Relaxed structures from a DFT study of these cases:
- a layer of atomic H on the Cu(111) surface; 15.8 H atoms/nm²
- subsurface interstitial H under the Cu(111) surface
- inward diffusion of H at the Cu(111) surface
- outward diffusion of H at the Cu(111) surface
- the transition state for diffusion of H into the Cu(111) surface

They can include metastable forms, forms that only their symmetry keeps from distorting, and reference structures, such as a clean host or a free molecule. Many lattices were held, and may come from another functional. Learned potentials proposed many of the starting structures, and made any amorphous part.

A slab (54 Cu and 8 H atoms), relaxed in rev-vdW-DF2 with the first 18 atoms held:
62
Lattice="7.6515 0 0 -3.8258 6.6264 0 0 0 23.9" pbc="T T F"
Cu 0 0 5.5
Cu 2.55 0 5.5
Cu 5.101 0 5.5
Cu -1.275 2.209 5.5
Cu 1.275 2.209 5.5
Cu 3.826 2.209 5.5
Cu -2.55 4.418 5.5
Cu 0 4.418 5.5
Cu 2.55 4.418 5.5
Cu 0 1.472 7.583
Cu 2.551 1.472 7.583
Cu 5.101 1.472 7.583
Cu -1.275 3.681 7.583
Cu 1.275 3.681 7.583
Cu 3.826 3.681 7.583
Cu -2.551 5.89 7.583
Cu 0 5.89 7.583
Cu 2.55 5.89 7.583
Cu 1.278 0.738 9.668
Cu 3.829 0.737 9.654
Cu 6.374 0.738 9.664
Cu 0.004 2.948 9.671
Cu 2.549 2.945 9.667
Cu 5.102 2.942 9.664
Cu -1.272 5.155 9.668
Cu 1.275 5.152 9.668
Cu 3.826 5.153 9.656
Cu 0.003 0.029 11.737
Cu 3.82 2.202 11.743
Cu -2.523 4.403 11.737
Cu 1.268 6.623 11.743
Cu 2.56 0.004 11.756
Cu -1.268 2.213 11.756
Cu 1.279 2.21 11.789
Cu 0.003 4.418 11.791
Cu 2.522 4.4 11.756
H 3.831 5.152 12.886
Cu 5.104 1.473 13.794
Cu -0.008 1.48 13.879
Cu 2.559 1.473 13.868
Cu 3.831 3.638 13.904
Cu -1.27 3.667 13.881
Cu 1.27 3.676 13.912
Cu -2.522 5.904 13.886
Cu 0.006 5.894 13.869
Cu 2.518 5.912 13.902
Cu 1.276 0.72 15.96
Cu 3.84 0.742 15.973
Cu 6.369 0.743 15.974
Cu 5.106 2.93 15.977
Cu -1.288 5.159 15.961
Cu 3.843 5.161 16.004
Cu -0.003 2.941 16.131
Cu 2.562 2.942 16.112
Cu 1.281 5.161 16.111
H 5.104 0.02 16.911
H 1.289 2.107 16.925
H 3.846 2.196 16.913
H 6.356 2.193 16.916
H -0.079 4.477 16.925
H 2.625 4.458 16.944
H -2.541 5.894 16.919

A slab (54 Cu and 8 H atoms), relaxed in rev-vdW-DF2 with the first 18 atoms held:
62
Lattice="7.6515 0 0 -3.8258 6.6264 0 0 0 23.9" pbc="T T F"
Cu 0 0 5.5
Cu 2.55 0 5.5
Cu 5.101 0 5.5
Cu -1.275 2.209 5.5
Cu 1.275 2.209 5.5
Cu 3.826 2.209 5.5
Cu -2.55 4.418 5.5
Cu 0 4.418 5.5
Cu 2.55 4.418 5.5
Cu 0 1.472 7.583
Cu 2.551 1.472 7.583
Cu 5.101 1.472 7.583
Cu -1.275 3.681 7.583
Cu 1.275 3.681 7.583
Cu 3.826 3.681 7.583
Cu -2.551 5.89 7.583
Cu 0 5.89 7.583
Cu 2.55 5.89 7.583
Cu 1.276 0.74 9.673
Cu 3.827 0.737 9.657
Cu 6.376 0.738 9.657
Cu 0.003 2.949 9.668
Cu 2.547 2.949 9.667
Cu 5.101 2.945 9.66
Cu -1.274 5.154 9.669
Cu 1.275 5.152 9.659
Cu 3.825 5.154 9.671
Cu -1.264 2.211 11.735
Cu 3.812 2.212 11.734
Cu 1.275 6.618 11.717
Cu 0.001 0.001 11.76
Cu 2.548 0.001 11.757
Cu 1.274 2.214 11.779
Cu 0.007 4.417 11.772
Cu 2.543 4.417 11.775
Cu 5.101 4.413 11.752
Cu 5.1 1.507 13.755
Cu -1.272 3.673 13.847
Cu 3.824 3.672 13.848
Cu -0.026 5.885 13.845
Cu -0.001 1.473 13.871
Cu 2.55 1.473 13.87
Cu 1.274 3.68 13.906
Cu -2.55 5.881 13.852
Cu 2.575 5.882 13.85
H 5.111 0.057 14.68
Cu 1.277 0.678 15.949
Cu 5.109 2.912 15.939
Cu 3.827 0.712 16.03
Cu 6.379 0.703 16.049
Cu -1.278 5.128 15.955
Cu 3.835 5.13 15.953
Cu 0.002 2.906 16.089
Cu 2.555 2.913 16.085
Cu 1.279 5.116 16.273
H 1.282 2.073 16.905
H 3.854 2.193 16.884
H 6.355 2.187 16.897
H -2.55 5.843 16.892
H -0.115 4.401 16.953
H 2.676 4.403 16.958
H 1.27 6.615 17.035

A slab (54 Cu and 8 H atoms), relaxed in rev-vdW-DF2 with the first 18 atoms held:
62
Lattice="7.6515 0 0 -3.8258 6.6264 0 0 0 23.9" pbc="T T F"
Cu 0 0 5.5
Cu 2.55 0 5.5
Cu 5.101 0 5.5
Cu -1.275 2.209 5.5
Cu 1.275 2.209 5.5
Cu 3.826 2.209 5.5
Cu -2.55 4.418 5.5
Cu 0 4.418 5.5
Cu 2.55 4.418 5.5
Cu 0 1.472 7.583
Cu 2.551 1.472 7.583
Cu 5.101 1.472 7.583
Cu -1.275 3.681 7.583
Cu 1.275 3.681 7.583
Cu 3.826 3.681 7.583
Cu -2.551 5.89 7.583
Cu 0 5.89 7.583
Cu 2.55 5.89 7.583
Cu 1.274 0.737 9.667
Cu 3.826 0.735 9.665
Cu 6.376 0.736 9.657
Cu 0.006 2.948 9.669
Cu 2.547 2.946 9.663
Cu 5.102 2.943 9.657
Cu -1.274 5.15 9.667
Cu 1.276 5.148 9.662
Cu 3.825 5.151 9.672
Cu -1.261 2.214 11.728
Cu 3.819 2.214 11.729
Cu 1.278 6.612 11.728
Cu 1.281 2.208 11.771
Cu 0.005 4.416 11.77
Cu 2.548 4.413 11.78
Cu 5.1 4.412 11.76
Cu -1.283 6.619 11.754
Cu 3.823 6.622 11.76
Cu 5.161 1.498 13.749
Cu -2.568 5.875 13.847
Cu 0 1.465 13.858
Cu 2.515 1.491 13.86
Cu -1.28 3.675 13.858
Cu 1.276 3.675 13.899
Cu 3.824 3.67 13.86
Cu 0 5.832 13.855
Cu 2.544 5.884 13.861
H 3.874 0.745 14.512
Cu 3.819 5.146 15.94
Cu 1.247 0.705 15.968
Cu 6.351 0.724 15.968
Cu 5.078 2.921 15.967
Cu -1.313 5.138 15.964
Cu -0.018 2.93 16.086
Cu 3.812 0.726 16.212
Cu 2.536 2.933 16.152
Cu 1.262 5.142 16.155
H 1.242 2.1 16.928
H 6.347 2.191 16.879
H -0.107 4.44 16.925
H -2.567 5.876 16.895
H 3.829 2.229 16.991
H 2.636 4.461 16.95
H 1.299 6.616 16.988
